Relaxed structures: Ge/Al0.6875Ga0.3125P0.625Sb0.375 on Ge(110)

Each layer is strained to the substrate's lattice, and an alloy is one quasirandom cell.

A superlattice of the two layers (Al22Ga10Ge64P20Sb12), relaxed in r2SCAN:
128
Lattice="7.9903 0 0 0 11.3 0 0 0 32.2517" pbc="T T T"
Ge 1.997 4.238 0.887
Ge 5.994 4.209 0.896
Ge 4.001 5.656 0.902
Ge 7.984 5.659 0.898
Ge 1.997 9.905 0.908
Ge 5.994 9.915 0.903
Ge 0.015 0.031 0.971
Ge 3.981 0.03 0.969
Ge 4.004 1.509 2.927
Ge 7.982 1.51 2.928
Ge 1.998 2.916 2.939
Ge 3.998 7.128 2.891
Ge 7.989 7.129 2.891
Ge 1.999 8.547 2.933
Ge 5.993 8.556 2.928
Ge 5.993 2.94 2.973
Ge 0.002 0.074 4.913
Ge 3.995 0.075 4.913
Ge 1.999 4.321 4.936
Ge 0.001 5.733 4.916
Ge 3.996 5.733 4.917
Ge 1.999 9.955 4.938
Ge 5.994 9.959 4.93
Ge 5.994 4.323 4.969
Ge 0.004 1.486 6.917
Ge 3.994 1.486 6.917
Ge 1.999 2.906 6.929
Ge 5.994 2.901 6.948
Ge 0.004 7.149 6.923
Ge 3.994 7.149 6.923
Ge 1.999 8.563 6.949
Ge 5.994 8.557 6.929
Ge 0.002 0.079 8.919
Ge 3.996 0.079 8.919
Ge 1.999 4.327 8.922
Ge 5.994 4.329 8.93
Ge 0.002 5.741 8.931
Ge 3.996 5.741 8.931
Ge 5.994 9.966 8.925
Ge 1.999 9.962 8.961
Ge 4 1.507 10.902
Ge 7.988 1.507 10.901
Ge 1.999 2.911 10.91
Ge 5.994 2.923 10.919
Ge 5.994 8.56 10.927
Ge 4.002 7.136 10.955
Ge 7.986 7.136 10.956
Ge 1.999 8.544 10.971
Ge 0.004 0.112 12.898
Ge 3.994 0.112 12.9
Ge 1.999 4.324 12.906
Ge 5.994 4.308 12.934
Ge 1.999 10.008 12.944
Ge 5.994 10.007 12.897
Ge 0.007 5.725 12.973
Ge 3.991 5.725 12.971
Ge 1.998 2.857 14.844
Ge 5.994 8.478 14.792
Ge 5.993 2.798 14.853
Ge 1.998 8.551 14.925
Ge 0.031 1.421 14.954
Ge 3.965 1.42 14.956
Ge 0.013 7.139 14.983
Ge 3.984 7.139 14.98
Al 0.182 11.204 16.891
Al 3.816 11.204 16.895
Sb 5.994 4.31 16.989
P 1.997 9.714 17.011
Sb 1.996 4.304 17.057
Ga 0.005 5.932 17.102
Ga 3.99 5.928 17.094
Sb 5.995 9.775 17.053
Al 5.998 2.719 19.022
Sb 0.075 1.215 19.144
Sb 3.926 1.22 19.147
Al 1.994 8.449 19.12
P 0.041 7.074 19.213
P 3.947 7.077 19.205
Al 1.997 2.928 19.284
Al 5.991 8.317 19.279
Sb 5.988 4.206 21.133
P 2 4.251 21.209
Ga 0.127 5.689 21.188
Al 3.851 5.708 21.18
P 1.997 9.72 21.174
P 5.991 9.734 21.189
Al 0.011 11.029 21.286
Al 3.982 11.03 21.287
Ga 1.997 2.689 23.022
Ga 5.992 8.28 23.038
P 0.058 1.254 23.108
P 3.938 1.254 23.11
Al 5.994 2.497 23.119
P 0.035 7.061 23.129
P 3.955 7.059 23.13
Al 1.996 8.394 23.14
Al 0.181 11.195 25.039
Al 3.816 11.193 25.041
Sb 5.994 4.229 25.1
P 1.996 9.709 25.122
Sb 1.994 4.22 25.165
Ga 0.005 5.846 25.169
Ga 3.987 5.839 25.166
Sb 5.995 9.758 25.166
Al 5.996 2.752 27.207
P 0.04 7.075 27.249
P 3.948 7.076 27.242
Al 1.994 8.46 27.197
Sb 0.068 1.23 27.284
Sb 3.93 1.233 27.285
Al 1.997 2.94 27.436
Al 5.991 8.325 27.382
Ga 0.123 5.71 29.241
Al 3.853 5.728 29.235
Sb 5.986 4.24 29.298
P 1.999 4.274 29.343
P 1.997 9.693 29.26
P 5.992 9.704 29.32
Al 0.007 11.011 29.413
Al 3.987 11.012 29.414
P 0.031 1.284 31.215
P 3.966 1.287 31.214
Ga 1.997 2.737 31.215
P 0.015 7.042 31.219
P 3.98 7.042 31.222
Al 1.997 8.375 31.229
Al 5.996 2.569 31.308
Ga 5.994 8.365 31.264
